Relaxed structures from a DFT study of gaseous CrF2; name: chromium difluoride

They can include metastable forms and fragments. An ion may have rearranged or come apart. Learned potentials proposed many of the starting structures.

The neutral form of CrF2 (1 Cr and 2 F atoms, quintet), relaxed in ωB97X-D3(BJ):
3
pbc="F F F"
Cr 0.141 0.366 -0.177
F -0.841 0.686 1.272
F 0.701 -1.052 -1.095

The cation of CrF2 (1 Cr and 2 F atoms, charge +1, quartet), relaxed in ωB97X-D3(BJ):
3
pbc="F F F"
Cr 0.153 0.382 -0.18
F -0.816 0.613 1.164
F 0.663 -0.994 -0.984

The anion of CrF2 (1 Cr and 2 F atoms, charge -1, sextet), relaxed in ωB97X-D3(BJ):
3
pbc="F F F"
Cr 0 0 0
F 0.346 1.489 -1.166
F -0.346 -1.489 1.166
